Relaxed surfaces of CaLa2Cu2Pb2As4 (P-3m1)

Miller indices refer to the conventional cell with roughly a = 4.2 Å, c = 17.1 Å. A slab's termination, or an adsorbate's site, needn't be the most stable one. Unless it was free, the lattice is the bulk crystal's, which may come from another functional.

A (0001) slab (4 As, 1 Ca, 2 Cu, 2 La and 2 Pb atoms), relaxed in RPBE:
11
Lattice="4.1706 0 0 -2.0853 3.6118 0 0 0 31.1209" pbc="T T F"
Pb 0 2.408 7.747
As 2.085 1.204 9.293
La 0 0 11.353
Cu 2.085 1.204 13.356
As 0 2.408 13.481
Ca 0 0 15.56
As 2.085 1.204 17.64
Cu 0 2.408 17.765
La 0 0 19.768
As 0 2.408 21.828
Pb 2.085 1.204 23.374

A (0001) slab with O added as an adsorbate (12 As, 3 Ca, 6 Cu, 6 La, 1 O and 6 Pb atoms), relaxed in RPBE with the first 18 atoms held:
34
Lattice="0 7.2237 0 -6.2559 3.6118 0 0 0 31.1209" pbc="T T F"
Pb -4.171 2.408 6.497
Pb 0 2.408 6.497
Pb -2.085 6.02 6.497
As -2.085 1.204 8.043
As -4.171 4.816 8.043
As 0 4.816 8.043
La 0 0 10.103
La -2.085 3.612 10.103
La -4.171 7.224 10.103
Cu -2.085 1.204 12.106
Cu -4.171 4.816 12.106
Cu 0 4.816 12.106
As -4.171 2.408 12.231
As 0 2.408 12.231
As -2.085 6.02 12.231
Ca 0 0 14.31
Ca -2.085 3.612 14.31
Ca -4.171 7.224 14.31
As -2.088 1.206 16.398
Cu -4.175 2.41 16.429
Cu 0 2.403 16.429
As -4.168 4.817 16.398
As 0 4.813 16.398
Cu -2.081 6.022 16.429
La 0 0 18.638
La -2.085 3.612 18.599
La -4.171 7.224 18.599
As -4.16 2.402 20.407
As 0 2.42 20.407
As -2.095 6.014 20.408
Pb -1.828 1.056 22.232
Pb -4.427 4.668 22.231
Pb 0 5.113 22.232
O 0 0 23.139

A (0001) slab with O2H added as an adsorbate (12 As, 3 Ca, 6 Cu, 1 H, 6 La, 2 O and 6 Pb atoms), relaxed in RPBE with the first 18 atoms held:
36
Lattice="0 7.2237 0 -6.2559 3.6118 0 0 0 31.1209" pbc="T T F"
Pb -4.171 2.408 6.497
Pb 0 2.408 6.497
Pb -2.085 6.02 6.497
As -2.085 1.204 8.043
As -4.171 4.816 8.043
As 0 4.816 8.043
La 0 0 10.103
La -2.085 3.612 10.103
La -4.171 7.224 10.103
Cu -2.085 1.204 12.106
Cu -4.171 4.816 12.106
Cu 0 4.816 12.106
As -4.171 2.408 12.231
As 0 2.408 12.231
As -2.085 6.02 12.231
Ca 0 0 14.31
Ca -2.085 3.612 14.31
Ca -4.171 7.224 14.31
As -2.085 1.204 16.396
As -4.17 4.814 16.395
As -0.001 4.818 16.395
Cu -6.253 6.021 16.482
Cu -2.087 6.02 16.468
Cu -4.171 9.63 16.468
La -0.002 0.006 18.553
La -2.081 3.607 18.553
La -4.168 7.225 18.568
As -4.17 2.415 20.477
As -6.22 6.041 20.509
As -2.079 6.017 20.477
Pb -2.095 8.422 22.053
Pb -4.128 4.968 22.205
Pb -6.103 8.388 22.205
O -4.231 7.189 23.455
O -4.868 6.821 24.756
H -4.216 7.197 25.374
